Relaxed crystal structures

LiEu2CuN2 (P42/mnm), relaxed in r2SCAN:
{"group": "P4_2/mnm", "cell": {"a": 5.335, "c": 6.845}, "sites": [["Li", "2a", 0, 0, 0], ["Eu", "4d", 0, 0.5, 0.25], ["Cu", "2b", 0, 0, 0.5], ["N", "4f", 0.2529, 0.2529, 0]]}

BaMnN3 (Pbcm), relaxed in r2SCAN:
{"group": "Pbcm", "cell": {"a": 5.04, "b": 11.344, "c": 5.503}, "sites": [["Ba", "4d", 0.8721, 0.3966, 0.25], ["Mn", "4d", 0.4403, 0.1669, 0.25], ["N", "4d", 0.1252, 0.1496, 0.25], ["N", "4d", 0.5888, 0.0416, 0.25], ["N", "4c", 0.5523, 0.25, 0]]}

Ba2Cr2N5 (C2/c), relaxed in r2SCAN:
{"group": "C2/c", "cell": {"a": 8.373, "b": 8.288, "c": 8.286, "beta": 86.25}, "sites": [["Ba", "8f", 0.2623, 0.9649, 0.2111], ["Cr", "8f", 0.0388, 0.2086, 0.0371], ["N", "4a", 0, 0, 0], ["N", "4c", 0.25, 0.25, 0], ["N", "4e", 0, 0.2397, 0.25], ["N", "8f", 0.9267, 0.3228, 0.9333]]}

Ba3Cr3N8 (P3m1), relaxed in r2SCAN:
{"group": "P3m1", "cell": {"a": 5.654, "c": 7.524}, "sites": [["Ba", "1a", 0, 0, 0.5], ["Ba", "1b", "1/3", "2/3", 0.8265], ["Ba", "1c", "2/3", "1/3", 0.1914], ["Cr", "1a", 0, 0, 0.0022], ["Cr", "1b", "1/3", "2/3", 0.2469], ["Cr", "1c", "2/3", "1/3", 0.7723], ["N", "1b", "1/3", "2/3", 0.4681], ["N", "1c", "2/3", "1/3", 0.552], ["N", "3d", 0.1655, 0.8345, 0.1659], ["N", "3d", 0.8343, 0.1657, 0.8537]]}

Ba3Cr3N8 (Cmm2), relaxed in r2SCAN:
{"group": "Cmm2", "cell": {"a": 16.235, "b": 5.303, "c": 5.452}, "sites": [["Ba", "2b", 0, 0.5, 0.11], ["Ba", "4d", 0.3414, 0, 0.5898], ["Cr", "4d", 0.1891, 0, 0.0518], ["Cr", "2a", 0, 0, 0.72], ["N", "4c", 0.25, 0.25, -0.063], ["N", "4d", 0.0907, 0, -0.0796], ["N", "4d", 0.187, 0, 0.347], ["N", "4e", 0, 0.2548, 0.55]]}

Ba2MnSiN5 (Cc), relaxed in r2SCAN:
{"group": "Cc", "cell": {"a": 8.217, "b": 8.222, "c": 8.167, "beta": 84.68}, "sites": [["Ba", "4a", 0.2623, 0.9673, 0.2111], ["Ba", "4a", 0.7174, 0.0261, 0.7877], ["Mn", "4a", 0.0303, 0.199, 0.0406], ["Si", "4a", 0.9507, 0.7887, 0.9671], ["N", "4a", -0.0067, -0.0029, -0.0012], ["N", "4a", 0.2365, 0.2515, -0.0015], ["N", "4a", -0.0154, 0.2302, 0.2504], ["N", "4a", 0.9186, 0.3136, 0.9423], ["N", "4a", 0.0561, 0.6625, 0.0744]]}

Ba2Cr2N5 (R-3m), relaxed in r2SCAN:
{"group": "R-3m", "cell": {"a": 5.738, "c": 15.288}, "sites": [["Ba", "3a", 0, 0, 0], ["Ba", "3b", 0, 0, 0.5], ["Cr", "6c", 0, 0, 0.2882], ["N", "6c", 0, 0, 0.1826], ["N", "9e", 0.5, 0, 0]]}

Ba2Cr2N5 (I213), relaxed in r2SCAN:
{"group": "I2_13", "cell": {"a": 8.422}, "sites": [["Ba", "8a", 0.2585, 0.2585, 0.2585], ["Cr", "8a", 0.0432, 0.0432, 0.0432], ["N", "8a", 0.4331, 0.4331, 0.4331], ["N", "12b", 0.0091, 0, 0.25]]}
